Relaxed crystal structures

YTiO3 (Cc), relaxed in r2SCAN+U:
{"group": "Cc", "cell": {"a": 9.636, "b": 5.466, "c": 5.566, "beta": 123.86}, "sites": [["Y", "4a", 0, 0.2489, 0], ["Ti", "4a", 0.224, 0.2491, 0.6638], ["O", "4a", 0.1525, 0.4663, 0.8812], ["O", "4a", 0.2598, 0.0622, 0.3639], ["O", "4a", 0.4695, 0.3593, 0.8757]]}

Ti2O3 (I41/amd), relaxed in r2SCAN+U:
{"group": "I4_1/amd", "origin": 1, "cell": {"a": 4.119, "c": 25.512}, "sites": [["Ti", "8e", 0, 0, 0.2488], ["Ti", "8e", 0, 0, 0.089], ["O", "4a", 0, 0, 0], ["O", "4b", 0, 0, 0.5], ["O", "8e", 0, 0, 0.1667], ["O", "8e", 0, 0, 0.324]]}

Ti3O5 (C2/c), relaxed in r2SCAN+U:
{"group": "C2/c", "cell": {"a": 8.043, "b": 7.951, "c": 7.516, "beta": 120.04}, "sites": [["Ti", "4a", 0, 0, 0], ["Ti", "4c", 0.25, 0.25, 0], ["Ti", "4e", 0, 0.3828, 0.25], ["O", "4e", 0, 0.8946, 0.25], ["O", "8f", 0.0393, 0.2505, 0.0816], ["O", "8f", 0.2067, 0.4782, 0.8823]]}

Ti3O5 (C2/c), relaxed in HSE06:
{"group": "C2/c", "cell": {"a": 8.016, "b": 7.91, "c": 7.501, "beta": 120.22}, "sites": [["Ti", "4a", 0, 0, 0], ["Ti", "4c", 0.25, 0.25, 0], ["Ti", "4e", 0, 0.3818, 0.25], ["O", "4e", 0, 0.8931, 0.25], ["O", "8f", 0.0413, 0.249, 0.0847], ["O", "8f", 0.2077, 0.4808, 0.8844]]}

Ti5O8 (P1), relaxed in r2SCAN+U:
{"group": "P1", "cell": {"a": 5.981, "b": 6.015, "c": 6.031, "alpha": 60.17, "beta": 60.77, "gamma": 89.63}, "sites": [["Ti", "1a", 0, 0, 0], ["Ti", "1a", 0.0009, 0.0068, 0.4711], ["Ti", "1a", 0.0099, 0.4899, 0.9913], ["Ti", "1a", 0.3889, 0.6196, 0.2397], ["Ti", "1a", 0.5206, 0.0052, 0.4811], ["O", "1a", 0.215, 0.2236, 0.0392], ["O", "1a", 0.2409, 0.7485, 0.5175], ["O", "1a", 0.2418, 0.2253, 0.5092], ["O", "1a", 0.2606, 0.7693, 0.9587], ["O", "1a", 0.7623, 0.2188, 0.0379], ["O", "1a", 0.7819, 0.7639, 0.9564], ["O", "1a", 0.7817, 0.7896, 0.4647], ["O", "1a", 0.7907, 0.2473, 0.4439]]}

YTi2O5 (Cc), relaxed in r2SCAN+U:
{"group": "Cc", "cell": {"a": 11.084, "b": 5.232, "c": 7.287, "beta": 113.95}, "sites": [["Ti", "4a", 0, 0.0015, 0], ["Y", "4a", 0.1445, 0.4968, 0.2535], ["Ti", "4a", 0.8703, 0.5093, 0.7784], ["O", "4a", 0.9899, 0.1933, 0.2554], ["O", "4a", 0.0673, 0.6631, 0.4501], ["O", "4a", 0.9109, 0.3429, 0.543], ["O", "4a", 0.1979, 0.8678, 0.1482], ["O", "4a", 0.8314, 0.1875, 0.847]]}

Ti3O5 (C2), relaxed in r2SCAN+U:
{"group": "C2", "cell": {"a": 10.226, "b": 5.144, "c": 7.157, "beta": 112.14}, "sites": [["Ti", "4c", 0.0025, 0, 0.7525], ["Ti", "4c", 0.1333, 0.4852, 0.9738], ["Ti", "4c", 0.87, 0.5081, 0.5288], ["O", "2a", 0, 0.1947, 0], ["O", "2b", 0, 0.7899, 0.5], ["O", "4c", 0.0798, 0.6476, 0.2001], ["O", "4c", 0.92, 0.3438, 0.3147], ["O", "4c", 0.1862, 0.8439, 0.902], ["O", "4c", 0.8083, 0.1676, 0.59]]}

YTi2O5 (C2/c), relaxed in r2SCAN+U:
{"group": "C2/c", "cell": {"a": 6.866, "b": 9.027, "c": 7.161, "beta": 114.36}, "sites": [["Y", "4e", 0, 0.3226, 0.25], ["Ti", "4a", 0, 0, 0], ["Ti", "4e", 0, 0.6755, 0.25], ["O", "4e", 0, 0.0799, 0.25], ["O", "8f", 0.1763, 0.5446, 0.4265], ["O", "8f", 0.1243, 0.7847, 0.1119]]}
